Relaxed point defects in CdZnTe2 (I-42d)

Each is one defect in a periodic cell, named by the atoms that it adds and removes. Nearby atoms may have rearranged, and its site needn't be the most stable one. Unless it was free, the lattice is the bulk crystal's, which may come from another functional.

Na in place of one Zn atom (Cd12NaTe24Zn11, charge +1), relaxed in r2SCAN+rVV10:
48
Lattice="3.1607 -9.4821 -6.2378 3.1607 9.4821 -6.2378 9.4821 -3.1607 6.2378" pbc="T T T"
Cd 6.38 -3.232 -9.554
Te 8.142 -1.707 -8.081
Te 4.418 1.711 -8.066
Te 4.832 -4.869 -7.81
Na 6.212 -0.08 -6.955
Cd 9.488 -3.332 -6.329
Zn 6.329 6.293 -6.193
Zn 6.218 -6.215 -6.018
Te 11.081 -1.571 -4.848
Te 4.95 4.582 -4.769
Te 14.04 -4.741 -4.694
Te 4.848 -7.936 -4.636
Te 7.722 -4.637 -4.577
Te 7.241 1.02 -4.392
Te 5.324 -1.088 -4.309
Zn 12.562 -3.062 -3.307
Zn 6.382 -9.559 -3.245
Cd 3.137 -6.285 -3.182
Cd 9.489 -6.28 -3.123
Zn 12.65 3.113 -3.095
Cd 9.423 6.339 -3.087
Cd 9.51 -0.118 -3.043
Zn 6.174 3.049 -3.017
Zn 6.487 -3.022 -2.912
Cd 3.193 0.09 -2.803
Te 7.914 -8.106 -1.629
Te 4.717 -4.521 -1.634
Te 11.047 -4.448 -1.603
Te 11.003 1.742 -1.589
Te 7.917 4.458 -1.648
Te 11.047 -10.915 -1.543
Te 1.573 -1.788 -1.518
Te 8.067 -1.757 -1.296
Te 4.688 1.854 -1.256
Cd 12.386 -6.488 -0.406
Cd 6.662 -6.017 -0.375
Zn 9.481 -9.48 0.002
Cd 12.496 0.014 0.025
Cd 6.426 0.071 0.045
Zn 9.481 3.162 -0.013
Cd 12.621 6.304 0
Zn 9.604 -3.212 0.225
Te 10.91 -7.834 1.494
Te 4.682 -1.59 1.456
Te 8.125 1.621 1.635
Te 8.051 -4.76 1.652
Te 10.989 -1.604 1.73
Zn 9.499 -0.009 3.188

Na in place of one Zn atom (Cd24NaTe48Zn23, charge -1), relaxed in r2SCAN+rVV10:
96
Lattice="-9.4821 -9.4821 -6.2378 9.4821 -9.4821 -6.2378 6.3214 -6.3214 12.4756" pbc="T T T"
Te 1.749 -17.391 -10.918
Cd -0.025 -15.792 -9.394
Te 1.698 -20.503 -7.953
Te -4.771 -14.061 -7.814
Te 1.582 -14.104 -7.794
Cd 3.187 -15.802 -6.192
Zn -0.005 -12.697 -6.24
Zn 6.339 -12.625 -6.234
Cd 3.119 -9.553 -6.236
Cd 9.469 -9.473 -6.22
Te 4.871 -20.556 -4.673
Te -1.427 -14.255 -4.666
Te 4.93 -14.196 -4.673
Te -4.836 -11.086 -4.747
Te 1.4 -11.121 -4.659
Te 7.73 -11.046 -4.672
Te -1.436 -7.923 -4.659
Te 4.826 -7.9 -4.749
Te 1.535 -17.272 -4.534
Cd 9.499 -12.67 -3.177
Zn -6.268 -9.537 -3.186
Zn 6.254 -9.426 -3.171
Cd 3.192 -18.942 -3.068
Zn 0.052 -15.762 -3.062
Zn 6.332 -15.791 -3.107
Cd -3.163 -12.674 -3.125
Cd 3.173 -12.655 -3.094
Zn -0.01 -9.516 -3.112
Cd -3.181 -6.339 -3.102
Cd 3.146 -6.33 -3.124
Te 7.773 -7.952 -1.696
Te 4.734 -23.548 -1.558
Te -1.572 -17.227 -1.557
Te 7.908 -14.362 -1.564
Te 4.746 -10.898 -1.564
Te -4.764 -8.072 -1.564
Te 1.576 -8.089 -1.569
Te -1.589 -4.59 -1.567
Te 4.778 -17.204 -1.517
Te 1.581 -14.33 -1.482
Te -1.601 -10.922 -1.549
Cd 6.355 -18.955 0.006
Zn 3.143 -15.82 0.023
Zn 9.479 -15.782 0.007
Cd 6.292 -12.661 0.02
Cd -0.012 -12.612 0.048
Zn -3.196 -9.499 -0.001
Zn 3.177 -9.48 0.01
Na 9.477 -9.496 0.004
Cd -0.021 -6.358 -0.026
Cd 6.302 -6.317 -0.018
Zn 3.15 -3.165 -0.017
Te 4.575 -20.52 1.512
Te 1.738 -4.791 1.507
Te 1.71 -17.403 1.563
Te 8.084 -17.385 1.571
Te -1.749 -14.229 1.57
Te 4.551 -14.247 1.575
Te 10.894 -14.21 1.576
Te 1.745 -11.04 1.585
Te -1.76 -7.914 1.556
Te 4.598 -7.913 1.577
Te 7.928 -11.196 1.7
Zn 3.149 -18.981 3.108
Zn 9.467 -18.991 3.142
Cd -0.015 -15.815 3.123
Cd 6.311 -15.818 3.1
Cd 12.625 -15.796 3.118
Zn -3.177 -12.639 3.113
Zn 3.159 -12.645 3.131
Cd -0.007 -9.469 3.124
Zn 3.164 -6.33 3.112
Zn 9.413 -12.703 3.175
Cd 6.297 -9.515 3.174
Te 4.761 -17.58 4.653
Te 11.062 -17.56 4.673
Te 1.577 -14.079 4.673
Te 7.856 -14.132 4.731
Te -1.577 -11.225 4.669
Te 4.691 -11.23 4.74
Te 11.044 -11.231 4.658
Te 1.569 -7.733 4.684
Te 4.753 -4.93 4.68
Cd 3.203 -15.815 6.189
Zn -0.009 -12.658 6.234
Zn 12.619 -12.633 6.218
Cd 9.475 -9.499 6.218
Zn 6.332 -6.339 6.234
Cd 3.151 -3.18 6.207
Zn 6.3 -12.659 6.262
Cd 3.121 -9.472 6.268
Te 1.402 -11.079 7.809
Te 7.732 -11.064 7.796
Te 4.886 -7.896 7.803
Zn 6.311 -9.483 9.353
Te 7.875 -8.055 10.922
